Relaxed point defects in Cs3SbO4 (Pnma)

Each is one defect in a periodic cell, named by the atoms that it adds and removes. Nearby atoms may have rearranged, and its site needn't be the most stable one. Unless it was free, the lattice is the bulk crystal's, which may come from another functional.

One interstitial O atom (Cs12O17Sb4), relaxed in r2SCAN with the lattice free:
33
Lattice="-0.0232 0.0297 -6.8125 0.0535 -9.2962 0.0398 -12.8591 -18.5167 0.0357" pbc="T T T"
O -2.26 -7.319 -6.73
O -6.486 -11.551 -6.385
O -3.425 -11.569 -6.303
O -11.366 -19.491 -6.154
O -11.464 -22.602 -5.794
Cs -11.848 -25.623 -5.651
Cs -8.314 -18.634 -5.458
Cs -8.29 -13.877 -5.357
Sb -4.985 -11.647 -5.235
Sb -11.403 -20.929 -4.926
Cs -1.876 -4.602 -4.915
Cs -1.953 -9.386 -4.587
Cs -5.353 -16.327 -4.441
O -5.009 -13.289 -4.307
O -5.001 -10.181 -4.045
O -9.842 -20.852 -3.859
O -0.049 -2.246 -3.832
O -12.826 -25.682 -2.807
O -3.034 -7.012 -2.844
O -7.884 -17.664 -2.684
O -7.853 -14.549 -2.447
Cs -7.452 -11.512 -2.351
Cs -10.894 -18.486 -2.065
Cs -11.005 -23.225 -1.918
Sb -1.495 -6.766 -1.807
Sb -7.897 -16.184 -1.511
Cs -4.606 -13.963 -1.384
O -1.29 -4.989 -1.253
Cs -4.554 -9.162 -1.241
Cs -1 -2.189 -1.062
O -1.386 -8.435 -0.628
O -9.463 -16.257 -0.45
O -6.411 -16.278 -0.344
